Relaxed structures from a DFT study of an O vacancy in a stack of amorphous Ta2O5 between TiN(001) electrodes

They can include metastable forms and reference structures, such as a clean host or a free molecule. Learned potentials proposed many of the starting structures, and made any amorphous part.

A periodic cell (N65O99Ta40Ti65, net moment 0.9 μB), relaxed in r2SCAN:
269
Lattice="10.79 0 0 0 10.79 0 -0.1678 -0.109 26.7477" pbc="T T T"
Ti 10.094 0.852 0.044
N 1.403 1.333 0.013
N 3.06 3.802 0.021
Ti 5.122 4.238 0.041
N 0.578 5.469 0.037
Ti 2.709 5.827 0.015
Ti 8.465 9.269 0.038
N 10.501 9.631 -0.001
Ti 5.963 0.048 0.086
N 8.036 0.481 0.073
Ti 7.629 2.562 0.08
N 7.199 4.651 0.061
N 4.715 6.287 0.076
Ti 6.697 6.642 0.069
Ti 0.153 7.543 0.06
Ti 4.258 8.403 0.086
Ti 1.788 10.107 0.085
N 3.872 10.458 0.121
Ti 9.69 3.014 2.033
Ti 8.875 7.109 2.021
Ti 6.35 8.811 2.047
N 10.109 0.916 2.119
N 3.468 1.744 2.111
Ti 5.552 2.138 2.106
N 7.616 2.566 2.139
N 0.984 3.407 2.084
N 5.133 4.223 2.117
Ti 7.214 4.636 2.142
N 9.284 5.063 2.106
Ti 0.568 5.479 2.109
N 2.639 5.884 2.108
Ti 4.704 6.292 2.149
N 6.785 6.722 2.089
N 0.156 7.553 2.12
Ti 2.229 7.963 2.102
N 8.449 9.203 2.086
Ti 10.517 9.627 2.121
N 1.8 10.047 2.134
N 5.961 0.082 2.16
Ti 8.039 0.498 2.167
Ti 1.401 1.334 2.151
Ti 3.049 3.809 2.15
N 4.291 8.382 2.156
Ti 3.871 10.475 2.169
N 1.393 1.333 4.237
N 5.547 2.156 4.247
Ti 7.63 2.576 4.219
N 9.697 2.997 4.204
Ti 0.966 3.403 4.227
N 3.051 3.82 4.224
Ti 5.128 4.234 4.237
N 7.211 4.655 4.214
Ti 2.639 5.899 4.244
N 4.714 6.316 4.235
Ti 6.788 6.743 4.204
N 8.868 7.142 4.197
Ti 0.136 7.568 4.192
N 2.221 7.973 4.234
N 6.381 8.801 4.232
Ti 8.45 9.207 4.213
Ti 1.797 10.043 4.218
Ti 5.967 0.079 4.27
N 8.037 0.498 4.255
Ti 10.111 0.913 4.25
Ti 3.475 1.751 4.266
Ti 9.288 5.072 4.268
N 0.563 5.49 4.252
Ti 4.317 8.388 4.263
N 10.521 9.628 4.277
N 3.884 10.462 4.284
Ti 8.043 0.494 6.348
Ti 1.393 1.329 6.322
Ti 3.03 3.826 6.302
N 5.125 4.25 6.314
Ti 7.218 4.67 6.284
N 9.275 5.081 6.339
Ti 4.714 6.35 6.332
N 1.808 10.05 6.347
N 5.975 0.08 6.387
N 10.113 0.92 6.386
N 3.467 1.759 6.358
Ti 5.575 2.151 6.401
N 7.633 2.584 6.351
Ti 9.686 3.006 6.355
N 0.966 3.414 6.359
Ti 0.55 5.509 6.397
N 2.64 5.907 6.356
N 6.79 6.744 6.357
Ti 8.857 7.153 6.352
N 0.148 7.563 6.354
Ti 2.22 7.978 6.356
N 4.305 8.391 6.398
Ti 6.394 8.82 6.382
N 8.454 9.216 6.392
Ti 3.893 10.458 6.404
Ti 10.53 9.609 6.457
Ti 5.133 4.34 8.328
N 7.203 4.661 8.32
N 1.399 1.356 8.427
Ti 3.366 1.877 8.407
Ti 7.705 2.651 8.424
Ti 0.951 3.354 8.444
N 3.026 3.845 8.377
Ti 9.214 5.08 8.388
Ti 2.671 5.885 8.41
N 8.854 7.144 8.444
N 2.234 7.969 8.428
Ti 6.125 0.058 8.467
N 8.063 0.531 8.489
Ti 10.096 0.988 8.473
N 5.571 2.201 8.476
N 9.702 3.011 8.469
N 4.7 6.318 8.466
Ti 6.772 6.732 8.5
Ti 0.167 7.558 8.497
Ti 4.325 8.301 8.499
N 6.39 8.793 8.509
Ti 8.411 9.163 8.544
N 10.5 9.649 8.51
Ti 1.793 10.041 8.451
N 3.906 10.491 8.511
N 0.561 5.468 8.562
O 4.854 4.086 10.351
O 5.833 0.303 10.519
O 3.622 1.73 10.455
Ta 5.704 2.275 10.524
O 9.33 5.127 10.517
O 6.687 6.196 10.461
O 1.83 10.039 10.548
Ta 3.702 10.567 10.5
O 0.247 7.536 10.618
Ta 10.68 9.513 10.562
O 10.413 0.827 10.698
O 7.371 3.243 10.705
O 0.853 3.46 10.659
Ta 0.5 5.599 10.66
O 2.519 5.701 10.696
O 4.284 8.688 10.706
O 8.697 9.251 10.754
Ta 7.709 5.195 11.562
Ta 4.058 5.112 11.697
Ta 0.404 2.092 11.909
O 4.535 6.742 12.415
O 8.223 6.998 12.355
O 5.452 2.042 12.45
O 6.004 4.657 12.618
O 0.15 5.307 12.57
O 4.257 10.569 12.555
O 1.423 0.694 12.719
Ta 4.354 8.581 12.742
Ta 8.324 8.803 12.685
O 10.37 9.372 12.676
O 6.355 9.194 12.758
O 9.701 2.539 12.94
O 3.345 4.086 13.006
O 2.415 8.742 13.049
O 8.004 0.189 13.179
Ta 6.029 0.468 13.252
O 1.191 3.168 13.633
O 8.342 4.621 13.587
Ta 1.169 9.926 13.79
Ta 10.391 4.307 14.077
O 7.054 2.289 14.308
Ta 6.549 4.256 14.434
O 4.507 8.282 14.602
O 8.68 8.551 14.556
Ta 8.714 1.329 14.695
O 10.407 0.365 14.92
Ta 2.674 4.041 14.852
O 6.117 6.067 14.916
O 5.518 0.075 14.989
O 10.099 6.098 14.964
O 4.796 3.642 15.237
O 3.344 5.77 15.288
O 2.113 10.688 15.297
O 0.398 8.862 15.371
O 9.483 2.995 15.496
O 0.918 4.298 15.706
Ta 4.699 6.953 15.933
Ta 9.79 7.636 15.852
O 7.887 0.407 16.013
O 7.096 4.186 16.441
Ta 0.688 -0.013 16.606
O 8.082 7.443 16.87
Ta 6.015 10.624 16.87
O 0.537 1.759 16.987
O 5.459 8.69 16.971
O 5.805 1.759 17.155
Ta 5.432 3.536 17.317
Ta 10.359 3.502 17.307
O 3.332 7.393 17.263
O 9.235 5.077 17.432
O 5.606 5.877 17.456
O 3.52 3.7 17.597
O -0.012 7.564 17.591
Ta 7.544 5.902 17.701
O 1.886 9.633 17.815
O 4.311 10.674 17.792
O 10.196 10.126 18.003
Ta 3.752 8.902 18.268
O 7.307 10.404 18.293
O 0.935 4.188 18.356
O 9.457 2.766 18.74
O 2.193 1.603 19.006
Ta 0.578 8.623 19.039
O 5.94 3.715 19.11
Ta 2.51 3.582 19.221
O 7.769 6.394 19.511
Ta 8.623 10.268 19.609
O 2.445 8.089 19.709
O 5.009 8.795 19.734
O 9.453 8.548 19.833
O 2.729 5.274 20.016
O 5.895 1.046 20.306
O 0.367 7.046 20.331
O 0.899 10.242 20.263
O 9.374 0.934 20.511
O 3.796 2.842 20.559
O 9.685 4.821 20.566
Ta 1.982 0.87 20.701
Ta 9.285 6.615 20.701
O 1.095 2.908 20.844
Ta 9.423 2.884 20.75
O 7.395 9.746 20.881
O 3.561 -0.06 21.048
Ta 5.656 2.861 20.963
O 7.655 3.037 21.028
Ta 5.45 10.106 21.003
Ta 2.216 6.688 21.239
O 5.636 4.476 22.119
O 3.868 6.461 22.109
O 1.108 5.374 22.241
O 8.876 6.853 22.465
O 1.471 1.282 22.631
O 9.912 2.948 22.638
O 5.496 1.89 22.67
O 1.879 7.986 22.658
O 5.516 9.261 22.662
O 10.339 9.808 22.733
Ta 1.352 3.584 22.796
O 3.105 3.876 23.057
Ta 4.659 5.327 23.467
Ta 0.439 0.089 23.751
O 5.869 6.669 24.209
Ta 5.38 1.887 24.544
Ta 9.03 6.941 24.495
Ta 2.126 7.791 24.537
O 7.887 8.536 24.469
Ta 5.912 8.762 24.506
Ta 9.312 3.01 24.62
O 0.652 3.374 24.599
O 9.015 4.988 24.566
O 2.86 6.025 24.64
O 9.892 1.03 24.715
O 7.477 2.463 24.688
O 0.063 7.38 24.662
O 3.971 8.451 24.736
O 5.857 -0.045 24.774
O 3.568 1.576 24.782
O 5.105 3.919 24.758
O 1.613 9.783 24.759
N 8.687 7.033 26.603
N 6.17 8.649 26.636
Ti 3.253 1.605 26.69
N 5.393 2.017 26.735
N 9.532 2.886 26.67
Ti 0.894 3.331 26.715
Ti 9.095 4.961 26.719
N 2.049 7.845 26.703

A periodic cell (N65O99Ta40Ti65), relaxed in r2SCAN:
269
Lattice="10.79 0 0 0 10.79 0 -0.1678 -0.109 26.7477" pbc="T T T"
Ti 10.095 0.861 0.037
N 1.404 1.345 0.014
N 3.06 3.812 0.021
Ti 5.121 4.25 0.032
N 0.575 5.479 0.04
Ti 2.706 5.835 0.012
Ti 8.464 9.276 0.036
Ti 5.963 0.058 0.082
N 8.036 0.49 0.068
Ti 7.635 2.573 0.072
N 7.199 4.66 0.059
N 4.711 6.297 0.077
Ti 6.695 6.651 0.068
Ti 0.145 7.554 0.06
Ti 4.255 8.41 0.093
Ti 1.783 10.122 0.081
N 3.87 10.469 0.122
Ti 9.688 3.023 2.026
Ti 8.872 7.116 2.022
N 10.106 0.925 2.113
Ti 1.399 1.343 2.15
N 3.466 1.754 2.108
Ti 5.55 2.146 2.104
N 7.615 2.574 2.135
N 0.982 3.416 2.082
Ti 3.046 3.819 2.149
N 5.131 4.232 2.114
Ti 7.21 4.644 2.139
N 9.281 5.071 2.105
Ti 0.566 5.486 2.108
N 2.636 5.892 2.109
Ti 4.702 6.3 2.149
N 6.781 6.73 2.088
N 0.152 7.562 2.12
Ti 2.223 7.971 2.099
Ti 6.347 8.821 2.052
N 8.445 9.212 2.082
Ti 10.514 9.638 2.115
N 1.797 10.057 2.134
N 5.959 0.091 2.157
Ti 8.037 0.508 2.163
N 4.287 8.391 2.158
Ti 3.869 10.485 2.168
Ti 10.106 0.921 4.246
N 1.389 1.341 4.233
N 5.544 2.164 4.243
Ti 7.627 2.584 4.219
N 9.693 3.004 4.2
Ti 0.962 3.41 4.227
N 3.047 3.828 4.222
Ti 5.124 4.243 4.237
N 7.207 4.662 4.212
N 0.559 5.496 4.25
Ti 2.634 5.906 4.246
N 4.71 6.324 4.234
Ti 6.784 6.75 4.202
N 8.863 7.149 4.195
Ti 0.13 7.576 4.192
N 2.217 7.98 4.232
N 6.376 8.809 4.231
Ti 8.447 9.216 4.206
Ti 1.792 10.052 4.222
Ti 5.964 0.087 4.27
N 8.033 0.505 4.251
Ti 3.472 1.759 4.265
Ti 9.285 5.078 4.267
Ti 4.312 8.396 4.257
N 10.515 9.636 4.269
N 3.88 10.47 4.282
Ti 8.036 0.502 6.343
Ti 1.386 1.337 6.316
Ti 3.025 3.833 6.299
N 5.12 4.258 6.314
Ti 7.214 4.676 6.282
N 9.271 5.087 6.338
Ti 4.709 6.359 6.33
Ti 8.848 7.159 6.348
N 0.142 7.568 6.347
N 1.803 10.056 6.338
N 5.969 0.088 6.388
N 10.107 0.925 6.38
N 3.463 1.765 6.358
Ti 5.569 2.158 6.391
N 7.628 2.591 6.351
Ti 9.679 3.012 6.351
N 0.96 3.421 6.359
Ti 0.543 5.515 6.395
N 2.635 5.913 6.357
N 6.784 6.751 6.354
Ti 2.216 7.983 6.354
N 4.3 8.4 6.402
Ti 6.388 8.827 6.377
N 8.447 9.223 6.385
Ti 3.887 10.464 6.4
Ti 10.524 9.613 6.453
Ti 5.127 4.348 8.329
N 7.196 4.67 8.315
N 1.393 1.36 8.418
Ti 3.36 1.885 8.406
Ti 7.7 2.659 8.43
Ti 0.941 3.358 8.45
N 3.019 3.85 8.372
Ti 9.205 5.081 8.388
Ti 2.669 5.891 8.41
N 8.847 7.147 8.436
N 2.228 7.972 8.422
Ti 1.782 10.046 8.426
Ti 6.117 0.067 8.47
N 8.054 0.536 8.481
Ti 10.086 0.989 8.476
N 5.565 2.211 8.475
N 9.696 3.014 8.466
N 4.693 6.327 8.468
Ti 6.765 6.738 8.502
Ti 0.161 7.553 8.481
Ti 4.316 8.307 8.518
N 6.384 8.802 8.502
N 10.497 9.647 8.503
N 3.893 10.496 8.52
N 0.555 5.469 8.573
Ti 8.408 9.168 8.552
O 4.84 4.101 10.349
O 3.606 1.738 10.434
O 6.689 6.21 10.448
O 5.829 0.322 10.5
Ta 5.694 2.291 10.538
O 9.321 5.126 10.511
O 1.81 10.036 10.514
Ta 3.678 10.576 10.518
O 0.243 7.526 10.6
Ta 10.667 9.508 10.565
O 10.383 0.823 10.662
O 7.37 3.208 10.653
O 0.856 3.456 10.654
Ta 0.498 5.587 10.678
O 2.508 5.691 10.703
O 4.272 8.711 10.692
O 8.671 9.237 10.705
Ta 7.717 5.255 11.586
Ta 4.059 5.118 11.72
Ta 0.401 2.064 11.895
O 5.424 2.056 12.439
O 4.517 6.765 12.391
O 8.224 7.003 12.356
O 4.28 10.589 12.528
O 1.466 0.713 12.634
O 6.016 4.655 12.592
O 0.134 5.303 12.582
O 10.346 9.373 12.587
Ta 8.323 8.844 12.666
Ta 4.284 8.603 12.772
O 6.354 9.209 12.767
O 9.708 2.549 12.939
O 3.356 4.099 13.041
O 2.412 8.832 13.001
O 8.014 0.18 13.136
Ta 6.055 0.481 13.246
O 1.198 3.169 13.637
O 8.327 4.593 13.578
Ta 1.104 9.995 13.885
Ta 10.375 4.277 14.084
O 7.063 2.222 14.262
Ta 6.551 4.165 14.414
O 8.701 8.571 14.531
O 10.379 0.315 14.57
O 4.476 8.242 14.619
Ta 8.794 1.26 14.698
Ta 2.666 3.952 14.883
O 6.08 5.999 14.89
O 5.524 0.06 14.968
O 10.01 6.013 15.012
O 0.54 8.557 15.046
O 4.803 3.572 15.241
O 2.208 -0.026 15.254
O 3.357 5.691 15.344
O 9.482 2.958 15.497
O 0.913 4.304 15.7
Ta 9.858 7.651 15.768
Ta 4.715 6.885 15.922
O 7.894 0.306 15.992
O 7.101 4.133 16.398
O 0.636 1.756 16.833
O 8.123 7.372 16.826
Ta 6.072 10.602 16.835
Ta 2.122 0.677 17.019
O 5.476 8.705 16.981
O 5.77 1.707 17.188
Ta 10.414 3.401 17.3
Ta 5.446 3.51 17.305
O 3.369 7.323 17.32
O 5.649 5.835 17.442
O 9.24 4.946 17.483
O 4.131 10.655 17.546
O 3.557 3.743 17.65
O -0.04 7.74 17.552
Ta 7.597 5.862 17.682
O 1.933 9.675 17.895
O 0.974 4.155 18.346
Ta 3.74 8.844 18.275
O 10.127 10.222 18.436
O 7.245 10.44 18.353
O 9.585 2.632 18.772
O 2.271 1.552 18.879
O 5.957 3.681 19.101
Ta 0.475 8.748 19.056
Ta 2.547 3.714 19.284
O 7.8 6.38 19.494
Ta 8.626 10.327 19.642
O 5.028 8.833 19.696
O 2.451 8.141 19.75
O 2.804 5.369 20.003
O 9.433 8.546 19.98
O 0.371 7.056 20.287
O 6.015 1.038 20.374
O 1.061 10.328 20.371
O 3.802 2.756 20.517
O 9.735 4.819 20.525
Ta 2.142 0.939 20.739
O 9.248 0.956 20.699
Ta 9.29 6.619 20.7
O 1.203 2.941 20.803
Ta 9.422 2.899 20.752
O 7.407 9.597 20.942
Ta 5.693 2.856 20.953
O 7.658 3.143 21.025
Ta 5.568 10.057 21.013
O 3.678 -0.011 21.092
Ta 2.193 6.81 21.247
O 5.601 4.497 22.079
O 3.839 6.501 22.128
O 1.115 5.404 22.221
O 8.876 6.817 22.478
O 1.51 1.314 22.619
O 9.966 2.984 22.624
O 5.51 1.946 22.684
O 1.851 8.035 22.674
O 5.477 9.23 22.683
O 10.344 9.808 22.74
Ta 1.354 3.63 22.785
O 3.114 3.903 23.041
Ta 4.648 5.339 23.442
Ta 0.459 0.107 23.721
O 5.864 6.678 24.209
Ta 5.387 1.904 24.549
Ta 9.028 6.947 24.483
O 7.881 8.54 24.469
Ta 5.906 8.76 24.503
Ta 9.329 3.019 24.618
O 0.668 3.406 24.596
O 9.017 4.995 24.573
O 2.84 6.032 24.648
Ta 2.12 7.802 24.569
O 9.918 1.046 24.699
O 7.491 2.474 24.683
O 0.057 7.388 24.664
O 5.855 -0.038 24.771
O 3.573 1.591 24.782
O 5.105 3.939 24.753
O 3.965 8.453 24.755
O 1.609 9.805 24.76
N 8.682 7.04 26.601
N 6.167 8.659 26.641
Ti 3.253 1.615 26.685
N 5.395 2.029 26.735
N 9.535 2.895 26.663
Ti 0.893 3.342 26.71
Ti 9.093 4.969 26.719
N 2.044 7.857 26.705
N 10.332 9.53 26.745

A periodic cell (N65O99Ta40Ti65, net moment 0.7 μB), relaxed in HSE06:
269
Lattice="10.79 0 0 0 10.79 0 -0.1678 -0.109 26.7477" pbc="T T T"
N 1.42 1.339 0.045
N 5.559 2.13 0.025
Ti 1.083 3.453 0.034
N 3.063 3.797 0.033
Ti 2.721 5.817 0.005
N 10.506 9.637 0.012
Ti 5.964 0.01 0.082
N 8.034 0.488 0.09
Ti 10.09 0.837 0.063
Ti 7.657 2.528 0.109
Ti 5.084 4.28 0.073
N 7.216 4.669 0.092
N 0.573 5.468 0.07
N 4.715 6.308 0.092
Ti 6.706 6.67 0.101
Ti 0.126 7.531 0.118
Ti 4.267 8.354 0.12
Ti 8.495 9.311 0.098
Ti 1.751 10.134 0.126
N 3.881 10.472 0.161
Ti 9.66 3.056 2.023
Ti 8.876 7.066 2.025
Ti 6.309 8.837 2.019
N 10.11 0.92 2.12
N 3.469 1.758 2.12
Ti 5.55 2.128 2.11
N 7.605 2.571 2.142
N 0.986 3.412 2.09
N 5.141 4.226 2.122
N 9.282 5.066 2.117
Ti 0.548 5.517 2.13
N 2.645 5.889 2.115
N 6.774 6.727 2.107
N 0.166 7.564 2.128
Ti 2.259 7.979 2.1
N 8.441 9.207 2.096
Ti 10.539 9.603 2.143
N 1.809 10.048 2.14
N 5.966 0.092 2.169
Ti 8.026 0.537 2.199
Ti 1.425 1.312 2.18
Ti 3.07 3.826 2.171
Ti 7.217 4.614 2.154
Ti 4.709 6.289 2.163
N 4.295 8.387 2.183
Ti 3.868 10.489 2.18
Ti 0.114 7.572 4.133
N 1.392 1.341 4.232
N 5.55 2.159 4.242
Ti 7.63 2.548 4.17
N 9.693 3.004 4.201
Ti 0.987 3.397 4.174
N 3.048 3.823 4.226
Ti 5.103 4.279 4.211
N 7.213 4.662 4.208
N 0.558 5.493 4.25
N 4.712 6.317 4.233
Ti 6.776 6.785 4.231
N 8.875 7.148 4.201
N 2.215 7.976 4.237
N 6.381 8.808 4.227
Ti 8.463 9.24 4.177
Ti 1.77 10.068 4.189
Ti 5.977 0.048 4.318
N 8.04 0.502 4.254
Ti 10.118 0.93 4.285
Ti 3.45 1.79 4.302
Ti 9.293 5.052 4.322
Ti 2.65 5.871 4.29
Ti 4.333 8.343 4.26
N 10.519 9.636 4.285
N 3.879 10.467 4.279
Ti 8.017 0.527 6.321
Ti 1.406 1.321 6.283
N 7.631 2.586 6.333
Ti 9.661 3.046 6.338
Ti 3.03 3.834 6.28
N 5.119 4.257 6.309
Ti 7.229 4.634 6.265
N 9.261 5.092 6.337
N 2.634 5.915 6.345
Ti 4.719 6.386 6.334
N 6.794 6.752 6.34
Ti 8.851 7.128 6.338
N 0.14 7.563 6.339
Ti 2.2 7.987 6.343
N 1.801 10.06 6.328
N 5.965 0.088 6.377
N 10.111 0.922 6.373
N 3.471 1.762 6.358
Ti 5.579 2.132 6.375
N 0.959 3.42 6.361
Ti 0.52 5.545 6.367
N 4.303 8.4 6.383
Ti 6.408 8.869 6.369
N 8.451 9.221 6.379
Ti 3.887 10.444 6.38
Ti 10.543 9.565 6.454
Ti 5.147 4.382 8.308
N 7.19 4.663 8.281
Ti 9.211 5.059 8.342
Ti 2.686 5.868 8.349
Ti 6.124 0.049 8.409
N 8.053 0.54 8.447
Ti 10.111 1.022 8.414
N 1.39 1.36 8.395
Ti 3.332 1.911 8.367
N 5.556 2.219 8.438
N 9.703 3.016 8.444
N 3.019 3.854 8.357
Ti 6.754 6.765 8.447
N 8.865 7.158 8.407
N 2.222 7.984 8.383
Ti 1.772 10.036 8.426
Ti 7.687 2.649 8.486
Ti 0.94 3.346 8.455
N 4.69 6.321 8.479
Ti 0.139 7.564 8.509
Ti 4.333 8.288 8.48
N 6.388 8.799 8.49
Ti 8.413 9.161 8.543
N 10.487 9.659 8.471
N 3.893 10.491 8.485
N 0.562 5.464 8.566
O 4.852 4.088 10.321
O 5.817 0.31 10.432
O 3.616 1.726 10.39
O 6.72 6.2 10.408
Ta 5.699 2.271 10.488
O 9.321 5.135 10.473
Ta 10.69 9.5 10.528
O 1.826 10.051 10.5
Ta 3.702 10.566 10.469
O 10.397 0.824 10.633
O 7.376 3.197 10.601
O 0.842 3.45 10.613
O 0.258 7.522 10.605
Ta 0.488 5.592 10.662
O 2.489 5.664 10.696
O 4.268 8.712 10.677
O 8.691 9.236 10.685
Ta 7.724 5.276 11.565
Ta 4.069 5.121 11.678
Ta 0.392 2.058 11.867
O 4.503 6.773 12.337
O 8.222 7.013 12.332
O 5.472 2.028 12.394
O 4.308 10.581 12.497
O 1.438 0.725 12.64
O 6.035 4.665 12.568
O 0.095 5.282 12.55
O 10.356 9.381 12.567
Ta 8.346 8.851 12.65
Ta 4.292 8.607 12.757
O 6.371 9.218 12.751
O 9.723 2.535 12.934
O 3.388 4.116 13.01
O 2.436 8.862 13.019
O 8.019 0.169 13.142
Ta 6.065 0.47 13.245
O 1.211 3.205 13.587
O 8.326 4.582 13.578
Ta 1.095 10.002 13.885
Ta 10.382 4.26 14.074
O 7.064 2.213 14.255
Ta 6.548 4.161 14.4
O 8.723 8.544 14.502
O 10.364 0.301 14.574
O 4.516 8.207 14.589
Ta 8.789 1.256 14.703
Ta 2.681 3.986 14.843
O 6.081 5.975 14.89
O 5.524 0.049 14.961
O 10.045 6.006 14.994
O 0.542 8.557 15.032
O 4.797 3.572 15.23
O 2.185 -0.017 15.264
O 3.367 5.706 15.338
O 9.504 2.946 15.487
O 0.924 4.285 15.668
Ta 9.873 7.634 15.751
Ta 4.732 6.883 15.925
O 7.881 0.311 15.987
O 7.094 4.111 16.387
O 8.139 7.333 16.79
Ta 6.053 10.599 16.83
O 0.646 1.754 16.853
Ta 2.109 0.635 17.044
O 5.465 8.694 16.978
O 5.738 1.689 17.174
Ta 10.437 3.382 17.31
Ta 5.448 3.497 17.317
O 3.391 7.299 17.324
O 5.668 5.816 17.434
O 9.245 4.919 17.456
O -0.047 7.742 17.547
O 4.116 10.618 17.552
O 3.577 3.725 17.686
Ta 7.618 5.837 17.664
O 1.935 9.642 17.926
O 0.996 4.147 18.332
Ta 3.735 8.813 18.291
O 7.235 10.441 18.337
O 10.119 10.193 18.453
O 9.615 2.654 18.798
O 2.272 1.536 18.901
O 5.97 3.632 19.099
Ta 0.464 8.718 19.068
Ta 2.546 3.69 19.302
O 7.828 6.363 19.468
Ta 8.608 10.303 19.632
O 4.994 8.815 19.719
O 2.426 8.098 19.757
O 2.777 5.34 20.028
O 9.431 8.53 19.994
O 0.351 7.032 20.303
O 1.057 10.311 20.38
O 6.012 1.016 20.458
O 3.818 2.755 20.526
O 9.709 4.807 20.568
O 9.2 0.948 20.67
Ta 9.278 6.607 20.722
Ta 2.133 0.914 20.751
O 1.219 2.918 20.822
Ta 9.406 2.886 20.777
O 7.379 9.555 20.9
Ta 5.691 2.835 20.988
O 7.651 3.136 21.044
Ta 5.554 10.023 21.049
O 3.668 -0.024 21.103
Ta 2.173 6.776 21.272
O 5.598 4.498 22.097
O 1.108 5.369 22.23
O 3.804 6.469 22.156
O 8.885 6.818 22.5
O 1.517 1.303 22.64
O 9.967 2.948 22.637
O 5.51 1.987 22.737
O 1.82 7.991 22.709
O 5.494 9.225 22.711
Ta 1.35 3.604 22.809
O 10.346 9.844 22.775
O 3.097 3.894 23.083
Ta 4.651 5.32 23.458
Ta 0.464 0.119 23.759
O 5.827 6.671 24.206
Ta 9.032 6.936 24.512
O 7.873 8.509 24.49
Ta 5.434 1.914 24.602
O 0.654 3.39 24.616
O 9.025 4.993 24.576
Ta 2.137 7.814 24.598
Ta 5.908 8.756 24.561
O 7.497 2.459 24.72
Ta 9.341 3.023 24.671
O 2.815 6.033 24.698
O 0.042 7.392 24.721
O 5.858 -0.041 24.787
O 9.929 1.042 24.758
O 3.601 1.592 24.829
O 5.109 3.94 24.793
O 3.958 8.452 24.773
O 1.604 9.804 24.79
N 8.687 7.036 26.621
Ti 3.263 1.627 26.67
N 9.551 2.886 26.702
Ti 9.078 4.946 26.696
N 2.029 7.849 26.719
N 6.187 8.64 26.667
